Relaxed surfaces of LaPd2 (I4/mmm)

Miller indices refer to the conventional cell with roughly a = 4.2 Å, c = 14.3 Å. A slab's termination, or an adsorbate's site, needn't be the most stable one. Unless it was free, the lattice is the bulk crystal's, which may come from another functional.

A (001) slab (4 La and 8 Pd atoms), relaxed in r2SCAN:
12
Lattice="4.2117 0 0 0 4.2117 0 0 0 27.3669" pbc="T T F"
La 0 0 7.849
Pd 2.106 2.106 8.239
Pd 2.106 0 10.065
Pd 0 2.106 10.065
Pd 2.106 2.106 11.927
La 0 0 12.312
La 2.106 2.106 15.055
Pd 0 0 15.44
Pd 2.106 0 17.302
Pd 0 2.106 17.302
Pd 0 0 19.128
La 2.106 2.106 19.518

A (112) slab (10 La and 20 Pd atoms), relaxed in r2SCAN:
30
Lattice="5.9562 0 0 0 7.8376 0 0 0 27.9949" pbc="T T F"
Pd 0 0.562 7.914
La 2.978 0.791 8.02
Pd 1.467 6.126 8.612
Pd 4.49 6.126 8.612
La 0 3.526 8.942
Pd 2.978 3.746 9.095
Pd 2.978 7.317 10.624
La 0 7.656 10.756
Pd 1.498 4.984 11.235
Pd 4.458 4.984 11.235
La 2.978 2.385 11.739
Pd 0 2.726 11.888
Pd 0 6.156 13.335
La 2.978 6.513 13.484
Pd 1.489 3.877 13.997
Pd 4.467 3.877 13.997
La 0 1.241 14.511
Pd 2.978 1.598 14.66
Pd 2.978 5.028 16.107
La 0 5.369 16.256
Pd 1.48 2.77 16.76
Pd 4.476 2.77 16.76
La 2.978 0.098 17.239
Pd 0 0.436 17.371
Pd 0 4.007 18.9
La 2.978 4.228 19.053
Pd 1.511 1.628 19.383
Pd 4.445 1.628 19.383
La 0 6.963 19.975
Pd 2.978 7.192 20.081

A (116) slab (12 La and 24 Pd atoms), relaxed in r2SCAN:
36
Lattice="5.9562 0 0 0 11.5057 0 0 0 26.6226" pbc="T T F"
La 0 7.93 8.01
Pd 2.978 8.133 8.34
Pd 1.413 10.355 8.74
Pd 4.543 10.355 8.74
Pd 0 1.209 9.088
La 2.978 1.263 9.359
La 2.978 5.51 9.75
Pd 0 5.718 9.963
Pd 1.471 7.993 10.612
Pd 4.485 7.993 10.612
Pd 2.978 10.341 11.049
La 0 10.585 11.35
La 0 3.13 11.463
Pd 2.978 3.311 11.723
Pd 1.5 5.643 12.407
Pd 4.457 5.643 12.407
Pd 0 7.957 12.968
La 2.978 8.197 13.246
La 2.978 0.825 13.377
Pd 0 1.065 13.654
Pd 1.5 3.379 14.216
Pd 4.457 3.379 14.216
Pd 2.978 5.711 14.9
La 0 5.893 15.16
La 0 9.943 15.273
Pd 2.978 10.187 15.573
Pd 1.471 1.029 16.011
Pd 4.485 1.029 16.011
Pd 0 3.304 16.66
La 2.978 3.513 16.873
La 2.978 7.759 17.264
Pd 0 7.813 17.534
Pd 1.413 10.173 17.882
Pd 4.543 10.173 17.882
Pd 2.978 0.889 18.283
La 0 1.093 18.612

A (114) slab (10 La and 20 Pd atoms), relaxed in r2SCAN:
30
Lattice="5.9562 0 0 2.9781 9.3827 0 0 0 25.3854" pbc="T T F"
La 2.978 0.309 7.937
Pd 2.978 5.179 8.082
Pd 5.956 0.526 8.176
Pd 1.554 2.807 8.204
Pd 4.402 2.807 8.204
La 5.956 5.316 8.333
La 2.978 7.553 10.028
Pd 5.956 7.799 10.227
Pd 1.509 0.841 10.459
Pd 4.447 0.841 10.459
Pd 5.956 3.255 10.463
La 2.978 3.542 10.715
La 5.956 5.714 12.362
Pd 2.978 6.002 12.593
Pd 4.467 8.368 12.693
Pd 7.445 8.368 12.693
Pd 2.978 1.351 12.792
La 5.956 1.638 13.024
La 2.978 3.811 14.67
Pd 5.956 4.097 14.922
Pd 4.447 6.511 14.926
Pd 7.465 6.511 14.926
Pd 2.978 8.936 15.158
La 5.956 9.183 15.357
La 5.956 2.036 17.052
Pd 1.554 4.545 17.181
Pd 4.402 4.545 17.181
Pd 5.956 6.826 17.209
Pd 2.978 2.174 17.303
La 2.978 7.043 17.449

A (101) slab (16 La and 32 Pd atoms), relaxed in r2SCAN:
48
Lattice="7.8376 0 0 2.2632 8.1136 0 0 0 31.818" pbc="T T F"
Pd 2.734 7.966 8.236
Pd 2.834 1.338 8.497
Pd 4.087 5.507 8.521
La 5.767 0.566 9.197
La 7.081 4.592 9.229
Pd 8.356 2.054 9.871
Pd 9.495 6.068 9.859
La 3.234 3.487 10.332
La 4.401 7.509 10.567
Pd 6.08 2.68 11.279
Pd 7.261 6.717 11.324
Pd 8.414 4.199 11.824
Pd 7.263 0.172 11.876
Pd 1.752 1.721 12.406
Pd 2.85 5.74 12.408
La 5.773 4.932 13.246
La 4.649 0.91 13.263
Pd 7.269 2.354 13.859
Pd 8.4 6.397 13.89
La 2.088 3.792 14.523
La 3.201 7.85 14.534
Pd 4.993 2.982 15.397
Pd 6.101 7.043 15.375
Pd 6.133 0.466 15.919
Pd 7.279 4.537 15.899
Pd 0.581 2.022 16.421
Pd 1.737 6.075 16.443
La 3.486 1.212 17.295
La 4.637 5.267 17.284
Pd 7.276 6.72 17.928
Pd 6.143 2.65 17.959
La 7.639 0.072 18.572
La 8.763 4.093 18.555
Pd 3.822 3.283 19.412
Pd 4.987 7.378 19.41
Pd 6.149 4.832 19.942
Pd 4.998 0.805 19.994
Pd 7.332 2.324 20.539
Pd 8.414 6.4 20.494
La 3.436 5.608 21.251
La 2.34 1.517 21.486
Pd 5.056 2.95 21.947
Pd 6.18 7.05 21.96
La 6.331 0.412 22.589
La 7.645 4.438 22.621
Pd 2.741 3.666 23.321
Pd 3.75 7.61 23.297
Pd 5.103 5.151 23.582

A (323) slab (18 La and 36 Pd atoms), relaxed in r2SCAN with the first 21 atoms held:
54
Lattice="9.844 0 0 0.0666 11.5055 0 0 0 26.117" pbc="T T F"
Pd 7.682 8.029 11.226
Pd 3.153 5.763 11.355
Pd 8.469 3.497 11.485
Pd 4.955 8.065 11.923
La 9.757 10.096 11.881
La 0.153 6.035 11.965
Pd 1.375 1.128 12.362
Pd 6.757 10.367 12.491
Pd 2.229 8.101 12.62
La 3.451 3.195 13.017
Pd 8.493 1.164 13.059
La 3.757 10.639 13.1
Pd 4.979 5.733 13.497
Pd 0.45 3.466 13.626
Pd 5.766 1.2 13.755
La 7.294 3.738 14.236
Pd 2.252 5.768 14.194
La 7.054 7.799 14.152
Pd 8.583 10.337 14.633
Pd 4.054 8.071 14.762
Pd 9.37 5.804 14.891
Pd 6.883 5.738 8.019
La 8.767 7.863 8.54
La 9.098 3.858 8.717
Pd 4.12 5.859 8.769
Pd 0.534 10.338 9.028
Pd 1.262 5.821 9.22
Pd 5.853 8.07 9.186
La 2.905 8.317 9.632
La 2.51 0.905 9.652
Pd 7.673 10.41 9.751
Pd 4.014 3.367 10.062
Pd 9.371 1.195 10.164
Pd 4.882 10.441 10.331
Pd 1.333 3.435 10.727
La 6.387 1.391 10.807
La 6.143 5.482 10.812
La 0.766 0.937 15.302
La 1.045 8.373 15.335
Pd 5.871 10.371 15.295
Pd 2.331 3.404 15.795
Pd 7.63 1.145 15.925
Pd 3.084 10.507 15.962
Pd 9.397 3.429 16.369
La 4.321 5.518 16.492
La 4.692 1.393 16.601
Pd 1.398 5.792 16.921
Pd 6.019 7.874 16.879
Pd 6.707 3.493 17.101
Pd 3.136 8.056 17.375
La 7.883 10.08 17.48
La 8.319 5.976 17.591
Pd 5.02 10.201 17.849
Pd 0.367 8.078 18.118

A (213) slab (12 La and 24 Pd atoms), relaxed in r2SCAN with the first 15 atoms held:
36
Lattice="7.8376 0 0 1.1316 9.3494 0 0 0 26.569" pbc="T T F"
Pd 7.301 1.014 11.33
Pd 6.14 8.743 11.53
Pd 3.848 7.123 11.729
La 7.645 3.818 12.342
Pd 5.009 2.24 12.407
La 2.372 0.662 12.472
Pd 7.301 6.705 13.085
Pd 5.009 5.086 13.284
Pd 2.716 3.466 13.484
La 6.513 0.16 14.097
La 2.372 6.353 14.227
Pd 5.009 7.931 14.162
Pd 6.17 3.048 14.84
Pd 3.877 1.428 15.039
Pd 2.716 9.158 15.239
Pd 1.783 8.531 8.009
La 0.87 1.82 8.891
Pd 6.06 0.243 9.029
La 4.708 8.074 9.043
Pd 8.381 4.633 9.598
Pd 6.084 3.09 9.891
Pd 3.749 1.463 9.953
La 0.906 7.449 10.519
Pd 6.083 5.884 10.625
La 3.502 4.306 10.704
La 1.208 2.687 15.922
Pd 3.948 4.323 15.941
La 6.488 5.896 15.893
Pd 6.273 8.726 16.619
Pd 3.927 7.118 16.7
Pd 1.633 5.58 17.001
Pd 2.823 0.608 17.553
La 5.299 2.136 17.61
La 1.341 8.376 17.728
Pd 2.734 3.333 18.2
Pd 0.467 1.683 18.57

A (314) slab (18 La and 36 Pd atoms), relaxed in r2SCAN:
54
Lattice="7.8376 0 0 2.2632 13.1248 0 0 0 28.1038" pbc="T T F"
Pd 2.934 11.895 8.031
La 5.87 11.28 8.977
Pd 1.694 7.794 9.226
Pd 8.368 12.761 9.226
La 0.885 1.25 9.255
Pd 7.203 6.265 9.403
La 4.652 7.278 10.137
Pd 3.775 0.714 10.276
Pd 8.399 3.906 10.31
Pd 7.194 8.911 10.292
Pd 6.135 2.293 10.437
La 2.046 10.413 10.354
La 3.537 3.408 11.371
Pd 6.082 4.954 11.536
Pd 4.943 9.952 11.464
Pd 7.334 0.056 11.646
Pd 7.255 11.577 11.567
La 8.776 6.592 11.756
La 4.618 12.7 12.636
Pd 3.84 6.083 12.731
Pd 5.008 1.132 12.839
Pd 6.11 7.729 12.784
Pd 8.426 9.364 12.822
La 7.648 2.721 12.965
La 3.489 8.879 13.857
Pd 2.731 2.241 14.012
Pd 5.009 3.867 14.052
Pd 7.286 5.492 14.092
Pd 6.14 10.429 14.052
La 8.792 11.979 14.247
La 2.369 5.012 15.138
Pd 3.907 0.004 15.32
Pd 5.01 6.601 15.265
Pd 3.855 11.494 15.282
Pd 6.177 1.65 15.373
La 7.663 8.158 15.468
La 1.241 1.142 16.348
Pd 2.684 7.677 16.458
Pd 5.026 9.281 16.537
Pd 3.935 2.779 16.568
Pd 7.337 10.906 16.64
La 6.48 4.325 16.732
Pd 3.882 5.44 17.667
Pd 1.618 3.827 17.793
Pd 6.242 7.019 17.828
La 2.397 10.445 17.75
Pd 5.086 11.947 17.812
La 5.365 0.455 17.967
Pd 2.814 1.468 18.701
La 1.295 6.483 18.849
Pd 3.912 8.097 18.877
Pd 2.749 13.064 18.878
La 6.411 9.578 19.127
Pd 9.346 8.963 20.072

A (111) slab (28 La and 56 Pd atoms), relaxed in r2SCAN:
84
Lattice="5.9562 0 0 0 29.6043 0 0 0 25.8502" pbc="T T F"
Pd 1.492 0.17 8.14
Pd 4.464 0.17 8.14
Pd 2.978 9.585 8.285
La 0 9.765 8.328
Pd 0 24.275 8.311
La 2.978 24.532 8.39
La 0 27.371 8.837
La 2.978 12.57 8.873
Pd 0 12.813 8.922
Pd 2.978 27.546 8.967
Pd 1.53 7.437 9.353
Pd 4.427 7.437 9.353
Pd 1.469 22.195 9.435
Pd 4.487 22.195 9.435
La 0 2.134 9.635
Pd 0 16.69 9.684
La 2.978 16.961 9.732
Pd 2.978 1.904 9.755
La 2.978 4.963 10.205
Pd 0 5.261 10.286
La 0 19.741 10.257
Pd 2.978 19.98 10.357
Pd 1.488 14.531 10.602
Pd 4.468 14.531 10.602
Pd 1.512 29.303 10.82
Pd 4.444 29.303 10.82
Pd 0 8.944 11.126
La 2.978 9.298 11.219
Pd 2.978 23.736 11.198
La 0 24.098 11.26
La 0 12.013 11.704
Pd 2.978 12.444 11.76
La 2.978 26.794 11.765
Pd 0 27.195 11.841
Pd 1.481 6.755 12.167
Pd 4.475 6.755 12.167
Pd 1.499 21.545 12.232
Pd 4.457 21.545 12.232
Pd 2.978 16.027 12.5
Pd 0 1.24 12.593
La 0 16.435 12.622
La 2.978 1.652 12.711
La 0 4.251 13.139
La 2.978 19.073 13.228
Pd 2.978 4.663 13.257
Pd 0 19.481 13.35
Pd 1.479 13.962 13.618
Pd 4.477 13.962 13.618
Pd 1.497 28.753 13.684
Pd 4.459 28.753 13.684
Pd 2.978 8.312 14.009
La 0 8.713 14.086
Pd 0 23.064 14.09
La 2.978 23.494 14.146
La 2.978 11.41 14.59
La 0 26.209 14.631
Pd 0 11.772 14.652
Pd 2.978 26.564 14.725
Pd 1.466 6.204 15.03
Pd 4.49 6.204 15.03
Pd 1.49 20.976 15.248
Pd 4.466 20.976 15.248
Pd 0 15.527 15.494
Pd 2.978 0.642 15.564
La 0 0.94 15.646
La 2.978 15.766 15.593
Pd 0 3.999 16.096
La 0 18.546 16.119
La 2.978 3.769 16.215
Pd 2.978 18.818 16.166
Pd 1.509 13.312 16.416
Pd 4.447 13.312 16.416
Pd 1.448 28.071 16.497
Pd 4.508 28.071 16.497
Pd 0 7.962 16.883
Pd 2.978 22.694 16.929
La 2.978 8.137 17.014
La 0 22.938 16.977
La 0 10.976 17.461
Pd 2.978 11.232 17.54
La 2.978 25.742 17.523
Pd 0 25.922 17.565
Pd 1.486 5.733 17.71
Pd 4.47 5.733 17.71

A (213) slab (24 La and 48 Pd atoms), relaxed in r2SCAN:
72
Lattice="7.8376 0 0 2.2632 18.6987 0 0 0 26.299" pbc="T T F"
La 4.183 18.575 7.971
La 7.36 15.26 8.095
Pd 9.472 16.993 8.154
Pd 1.669 2.578 8.644
Pd 2.877 12.103 8.691
Pd 7.211 1.014 8.947
Pd 7.044 18.098 8.922
Pd 8.462 10.59 9.028
Pd 6.575 8.673 9.106
La 1.89 5.461 9.53
La 3.222 14.762 9.624
La 4.637 2.31 9.65
La 5.764 11.533 9.673
Pd 8.411 13.258 9.687
Pd 7.248 3.766 9.758
Pd 1.56 8.247 10.213
Pd 2.92 17.659 10.44
Pd 4.85 5.07 10.608
Pd 7.233 6.525 10.556
Pd 6.102 14.41 10.641
Pd 8.424 16.06 10.617
La 4.636 7.923 11.288
Pd 6.113 0.17 11.415
La 0.937 1.774 11.402
La 2.079 11.139 11.401
La 5.75 17.305 11.433
Pd 7.303 9.601 11.496
Pd 0.622 4.641 12.106
Pd 1.754 14.011 12.164
Pd 6.114 3.066 12.281
Pd 7.259 12.417 12.301
Pd 3.868 1.439 12.442
Pd 4.952 10.748 12.386
La 3.482 4.357 13.101
Pd 6.136 5.898 13.134
La 0.904 7.475 13.056
La 4.67 13.669 13.243
Pd 7.276 15.246 13.165
La 2.092 16.786 13.198
Pd 7.281 1.007 13.857
Pd 8.46 10.396 13.913
Pd 6.153 8.727 13.999
Pd 7.298 18.077 14.018
Pd 3.82 7.133 14.135
Pd 4.953 16.503 14.193
Pd 6.109 11.543 14.803
La 2.374 0.671 14.897
Pd 5.036 2.275 14.884
La 7.662 3.839 14.866
La 3.495 10.004 14.898
La 8.776 13.221 15.011
Pd 4.988 5.084 15.682
Pd 7.31 6.734 15.658
Pd 6.179 14.619 15.743
Pd 8.562 16.074 15.691
Pd 2.654 3.485 15.859
Pd 4.014 12.897 16.086
Pd 6.164 17.378 16.541
La 6.512 0.135 16.649
Pd 5.001 7.886 16.612
La 7.648 9.61 16.626
La 2.352 6.382 16.675
La 3.685 15.683 16.769
Pd 6.837 12.47 17.193
Pd 4.95 10.554 17.271
Pd 3.937 1.431 17.352
Pd 6.368 3.046 17.377
Pd 2.697 9.041 17.608
Pd 3.905 18.566 17.655
Pd 3.94 4.151 18.145
La 6.052 5.884 18.204
La 1.391 2.569 18.328
